Relaxed structures: Pmmn CuTe(001) on Pnma TiSi(001)

9 cells of CuTe(001) on 5 of TiSi(001), with [100] along [120]; the film is strained by +3.6% and −0.7% in the plane and −1.8% along its normal. The learned potential PET-MAD placed the film on the substrate, for up to three pairs of terminations. DFT then relaxed up to 6 Å on each side of the interface, with the rest of the substrate held and the rest of the film rigid, and the same atoms of each slab alone.

The interface (36 Cu, 50 Si, 36 Te and 50 Ti atoms), relaxed in r2SCAN+rVV10:
172
Lattice="-7.2539 6.4998 0 -10.8808 -6.4998 0 0 0 38.4" pbc="T T F"
Si -15.416 0.216 7.258
Si -11.789 0.216 7.258
Si -8.162 0.216 7.258
Si -4.535 0.216 7.258
Si -0.908 0.216 7.258
Ti -9.977 -4.592 7.356
Ti -13.604 1.908 7.356
Ti -9.977 1.908 7.356
Ti -6.35 1.908 7.356
Ti -2.723 1.908 7.356
Si -11.79 -2.946 8.183
Si -8.163 -2.946 8.183
Si -11.79 3.554 8.183
Si -8.163 3.554 8.183
Si -4.536 3.554 8.183
Ti -13.603 -1.117 8.418
Ti -9.976 -1.117 8.418
Ti -6.349 -1.117 8.418
Ti -2.722 -1.117 8.418
Ti -6.349 5.382 8.418
Ti -11.789 -5.337 9.706
Si -13.602 -3.519 9.741
Si -9.975 -3.519 9.741
Si -6.348 -3.519 9.741
Ti -15.416 1.163 9.706
Ti -11.789 1.163 9.706
Ti -8.162 1.163 9.706
Ti -4.535 1.163 9.706
Si -9.975 2.981 9.741
Si -6.348 2.981 9.741
Si -17.229 -0.286 10.817
Si -13.602 -0.286 10.817
Si -9.975 -0.286 10.817
Si -6.348 -0.286 10.817
Si -2.721 -0.286 10.817
Ti -15.415 -2.097 10.866
Ti -11.788 -2.097 10.866
Ti -8.161 -2.097 10.866
Ti -4.534 -2.097 10.866
Ti -8.161 4.403 10.866
Ti -9.974 -4.393 12.153
Si -15.415 0.286 12.236
Si -11.787 0.286 12.236
Si -8.161 0.286 12.236
Si -4.534 0.286 12.236
Si -0.907 0.286 12.236
Ti -13.601 2.107 12.153
Ti -9.974 2.107 12.153
Ti -6.347 2.107 12.153
Ti -2.72 2.107 12.153
Si -11.787 -2.964 13.286
Si -8.161 -2.964 13.286
Si -11.787 3.536 13.286
Si -8.161 3.536 13.286
Si -4.534 3.536 13.286
Ti -13.597 -1.143 13.395
Ti -9.975 -1.145 13.374
Ti -6.344 -1.141 13.369
Ti -2.718 -1.131 13.398
Ti -6.343 5.361 13.39
Ti -8.164 1.158 14.629
Ti -11.773 -5.362 14.682
Si -9.972 -3.533 14.733
Si -6.352 -3.52 14.712
Ti -15.412 1.145 14.68
Ti -4.527 1.148 14.67
Ti -11.807 1.158 14.666
Si -9.979 2.97 14.722
Si -6.348 2.968 14.72
Si -13.588 -3.548 14.772
Ti -15.413 -2.083 15.807
Ti -11.772 -2.051 15.818
Ti -4.538 -2.071 15.803
Ti -8.165 -2.048 15.796
Si -17.212 -0.286 15.831
Si -13.598 -0.263 15.829
Si -6.346 -0.255 15.771
Si -9.985 -0.244 15.78
Ti -8.172 4.435 15.8
Si -2.721 -0.26 15.855
Ti -9.901 -4.389 17.138
Ti -6.338 2.147 17.105
Ti -13.6 2.166 17.099
Ti -10.015 2.157 17.115
Si -8.173 0.34 17.199
Si -11.781 0.31 17.314
Si -4.569 0.26 17.309
Si -0.877 0.274 17.318
Ti -2.729 2.084 17.267
Si -15.397 0.242 17.353
Si -11.728 -3.067 18.146
Si -8.132 -2.99 18.224
Si -8.187 3.457 18.156
Si -4.49 3.53 18.233
Ti -9.907 -1.223 18.321
Ti -6.439 -1.206 18.313
Si -11.856 3.563 18.255
Ti -13.526 -1.256 18.353
Ti -2.692 -1.229 18.435
Ti -6.386 5.166 18.386
Te -8.336 0.382 20.193
Te -2.978 1.274 20.23
Te -11.551 -1.997 20.614
Te -8.002 5.833 20.623
Te -13.969 0.172 20.728
Te -10.707 2.659 20.67
Te -8.96 -4.388 20.772
Te -5.775 3.499 20.821
Te -6.04 -1.518 20.985
Cu -12.428 -4.01 22.127
Cu -4.143 -0.206 22.108
Cu -7.642 2.273 22.112
Cu -12.189 1.255 22.315
Cu -9.407 4.224 22.305
Cu -7.642 -2.901 22.446
Cu -15.277 -1.445 22.372
Cu -10.169 -0.585 22.369
Cu -10.341 -5.735 22.535
Cu -4.086 2.288 22.513
Cu -7.699 -0.2 22.659
Cu -11.862 3.686 22.811
Cu -12.669 -1.071 22.946
Cu -7.009 4.743 22.942
Cu -10.105 -3.258 22.972
Cu -1.805 0.107 23.089
Cu -15.141 1.128 23.082
Cu -9.871 1.808 23.142
Te -5.821 0.995 24.007
Te -13.955 -2.717 24.325
Te -3.515 -1.158 24.447
Te -13.524 2.533 24.426
Te -8.828 -1.64 24.457
Te -8.157 3.079 24.524
Te -11.595 -4.632 24.57
Te -16.373 -0.507 24.572
Te -11.285 0.31 24.657
Te -8.933 -4.389 27.657
Te -11.351 -2.222 27.657
Te -6.112 -1.5 27.657
Te -13.769 -0.056 27.657
Te -8.53 0.666 27.657
Te -3.291 1.389 27.657
Te -10.948 2.833 27.657
Te -5.709 3.555 27.657
Te -8.127 5.722 27.657
Cu -10.34 -5.833 29.289
Cu -12.758 -3.666 29.289
Cu -7.519 -2.944 29.289
Cu -15.176 -1.5 29.289
Cu -9.937 -0.777 29.289
Cu -4.698 -0.055 29.289
Cu -12.355 1.389 29.289
Cu -7.116 2.111 29.289
Cu -9.534 4.278 29.289
Cu -10.146 -3.313 29.788
Cu -4.907 -2.591 29.788
Cu -12.564 -1.146 29.788
Cu -7.325 -0.424 29.788
Cu -2.086 0.298 29.788
Cu -14.982 1.02 29.788
Cu -9.743 1.743 29.788
Cu -4.504 2.465 29.788
Cu -6.922 4.631 29.788
Te -11.556 -4.76 31.43
Te -13.974 -2.593 31.43
Te -8.735 -1.871 31.43
Te -3.496 -1.149 31.43
Te -16.392 -0.427 31.43
Te -11.153 0.295 31.43
Te -5.914 1.018 31.43
Te -13.571 2.462 31.43
Te -8.332 3.184 31.43

The strained slab of Pmmn CuTe(001) alone (36 Cu and 36 Te atoms), relaxed in r2SCAN+rVV10:
72
Lattice="-7.2539 6.4998 0 -10.8808 -6.4998 0 0 0 24" pbc="T T F"
Te -8.922 -4.402 6.634
Te -11.34 -2.236 6.634
Te -6.101 -1.514 6.634
Te -13.758 -0.069 6.634
Te -8.519 0.653 6.634
Te -3.28 1.375 6.634
Te -10.937 2.82 6.634
Te -5.698 3.542 6.634
Te -8.116 5.708 6.634
Cu -10.333 -5.846 8.279
Cu -12.751 -3.68 8.279
Cu -7.512 -2.958 8.279
Cu -15.169 -1.513 8.279
Cu -9.93 -0.791 8.279
Cu -4.691 -0.069 8.279
Cu -12.348 1.376 8.279
Cu -7.109 2.098 8.279
Cu -9.527 4.264 8.279
Cu -10.132 -3.318 8.788
Cu -4.893 -2.596 8.788
Cu -12.55 -1.152 8.788
Cu -7.311 -0.43 8.788
Cu -2.072 0.293 8.788
Cu -14.967 1.015 8.788
Cu -9.729 1.737 8.788
Cu -4.49 2.459 8.788
Cu -6.908 4.626 8.788
Te -11.541 -4.763 10.421
Te -13.96 -2.596 10.421
Te -8.721 -1.874 10.421
Te -3.482 -1.152 10.421
Te -16.377 -0.43 10.421
Te -11.139 0.292 10.421
Te -5.9 1.014 10.421
Te -13.557 2.459 10.421
Te -8.318 3.181 10.421
Te -8.919 -4.399 13.512
Te -11.337 -2.232 13.512
Te -6.098 -1.51 13.512
Te -13.755 -0.066 13.512
Te -8.516 0.657 13.512
Te -3.277 1.379 13.512
Te -10.934 2.823 13.512
Te -5.695 3.545 13.512
Te -8.113 5.712 13.512
Cu -10.326 -5.843 15.145
Cu -12.744 -3.676 15.145
Cu -7.505 -2.954 15.145
Cu -15.162 -1.51 15.145
Cu -9.923 -0.787 15.145
Cu -4.684 -0.065 15.145
Cu -12.341 1.379 15.145
Cu -7.102 2.101 15.145
Cu -9.52 4.268 15.145
Cu -10.132 -3.323 15.643
Cu -4.893 -2.6 15.643
Cu -12.55 -1.156 15.643
Cu -7.311 -0.434 15.643
Cu -2.072 0.288 15.643
Cu -14.968 1.01 15.643
Cu -9.729 1.733 15.643
Cu -4.49 2.455 15.643
Cu -6.908 4.621 15.643
Te -11.542 -4.77 17.285
Te -13.96 -2.603 17.285
Te -8.721 -1.881 17.285
Te -3.482 -1.159 17.285
Te -16.378 -0.437 17.285
Te -11.139 0.285 17.285
Te -5.9 1.008 17.285
Te -13.557 2.452 17.285
Te -8.318 3.174 17.285
